Relaxed structures from a DFT study of these cases:
- Ti in place of one Pt atom in the top plane of the Pt(111) surface
- Ti in place of one Pt atom 2.3 Å below the Pt(111) surface
- Ti in place of one Pt atom 4.6 Å below the Pt(111) surface

They can include metastable forms, forms that only their symmetry keeps from distorting, and reference structures, such as a clean host or a free molecule. Many lattices were held, and may come from another functional. Learned potentials proposed many of the starting structures, and made any amorphous part.

A slab (41 Pt and 1 Ti atoms), relaxed in rev-vdW-DF2 with the first 14 atoms held:
42
Lattice="7.3901 0 0 -3.695 6.4 0 0 0 24.9" pbc="T T F"
Pt 4.223 0.61 5.5
Pt -0.528 1.524 5.5
Pt 2.111 2.438 5.5
Pt 4.751 3.352 5.5
Pt 0 4.267 5.5
Pt 2.639 5.181 5.5
Pt -2.112 6.095 5.5
Pt 5.807 0.305 7.781
Pt 1.056 1.219 7.781
Pt 3.695 2.133 7.781
Pt -1.056 3.048 7.781
Pt 1.584 3.962 7.781
Pt 4.223 4.876 7.781
Pt -0.528 5.79 7.781
Pt 7.381 0.002 10.045
Pt 2.642 0.904 10.045
Pt 0.535 2.749 10.045
Pt 5.277 1.831 10.062
Pt 3.171 3.656 10.062
Pt -1.585 4.568 10.062
Pt 1.056 5.485 10.065
Pt 4.222 0.603 12.346
Pt -0.528 1.521 12.318
Pt 2.11 2.436 12.318
Pt 4.75 3.351 12.34
Pt 0.005 4.267 12.346
Pt 2.635 5.183 12.345
Pt -2.111 6.095 12.318
Pt 1.056 1.217 14.597
Pt 3.692 2.137 14.606
Pt -1.06 3.039 14.606
Pt 4.23 4.873 14.606
Pt 5.8 0.285 14.662
Pt 1.572 3.973 14.662
Pt -0.511 5.791 14.661
Ti 1.054 5.482 16.768
Pt 2.691 0.935 16.904
Pt 5.302 1.788 16.909
Pt 0.48 2.773 16.904
Pt 3.122 3.652 16.909
Pt -1.563 4.609 16.909
Pt 3.689 6.34 16.904

A slab (41 Pt and 1 Ti atoms), relaxed in rev-vdW-DF2 with the first 14 atoms held:
42
Lattice="7.3901 0 0 -3.695 6.4 0 0 0 24.9" pbc="T T F"
Pt 4.223 0.61 5.5
Pt -0.528 1.524 5.5
Pt 2.111 2.438 5.5
Pt 4.751 3.352 5.5
Pt 0 4.267 5.5
Pt 2.639 5.181 5.5
Pt -2.112 6.095 5.5
Pt 5.807 0.305 7.781
Pt 1.056 1.219 7.781
Pt 3.695 2.133 7.781
Pt -1.056 3.048 7.781
Pt 1.584 3.962 7.781
Pt 4.223 4.876 7.781
Pt -0.528 5.79 7.781
Pt 2.643 0.913 10.048
Pt 5.275 1.827 10.048
Pt 0.527 2.743 10.049
Pt 1.056 5.49 10.047
Pt 3.168 3.662 10.074
Pt -1.588 4.57 10.074
Pt -3.692 6.398 10.074
Pt 4.222 0.611 12.334
Pt -0.539 1.545 12.316
Pt 2.097 2.421 12.315
Pt 0.021 4.266 12.315
Pt 4.726 3.379 12.369
Pt 2.671 5.189 12.369
Pt -2.123 6.063 12.369
Pt 5.855 0.325 14.587
Pt 1.077 1.168 14.577
Pt 3.65 2.168 14.587
Pt -1.115 3.055 14.577
Pt 1.614 4.009 14.577
Pt -0.539 5.739 14.587
Ti 4.22 4.877 14.702
Pt 0.524 2.744 16.814
Pt 2.64 0.905 16.876
Pt 5.264 1.832 16.875
Pt 3.175 3.681 16.879
Pt -1.613 4.571 16.879
Pt 1.059 5.495 16.875
Pt 3.706 6.38 16.879

A slab (41 Pt and 1 Ti atoms), relaxed in rev-vdW-DF2 with the first 14 atoms held:
42
Lattice="7.3901 0 0 -3.695 6.4 0 0 0 24.9" pbc="T T F"
Pt 4.223 0.61 5.5
Pt -0.528 1.524 5.5
Pt 2.111 2.438 5.5
Pt 4.751 3.352 5.5
Pt 0 4.267 5.5
Pt 2.639 5.181 5.5
Pt -2.112 6.095 5.5
Pt 5.807 0.305 7.781
Pt 1.056 1.219 7.781
Pt 3.695 2.133 7.781
Pt -1.056 3.048 7.781
Pt 1.584 3.962 7.781
Pt 4.223 4.876 7.781
Pt -0.528 5.79 7.781
Pt -0.008 0.013 10.048
Pt 2.631 0.902 10.048
Pt 0.542 2.743 10.048
Pt 5.261 1.855 10.084
Pt 3.198 3.658 10.083
Pt -1.598 4.544 10.084
Pt 1.055 5.485 10.071
Pt 4.203 0.647 12.314
Pt -0.569 1.523 12.308
Pt 2.131 2.474 12.307
Ti 4.751 3.352 12.346
Pt -0.024 4.231 12.314
Pt 2.682 5.177 12.313
Pt -2.091 6.06 12.307
Pt 3.698 2.151 14.535
Pt -1.073 3.041 14.535
Pt 4.237 4.865 14.534
Pt 5.815 0.287 14.578
Pt 1.056 1.22 14.562
Pt 1.564 3.965 14.579
Pt -0.518 5.807 14.579
Pt 5.276 1.835 16.848
Pt 3.174 3.66 16.848
Pt -1.586 4.568 16.848
Pt -0.003 0.017 16.891
Pt 2.629 0.906 16.892
Pt 0.544 2.74 16.891
Pt 1.056 5.488 16.885
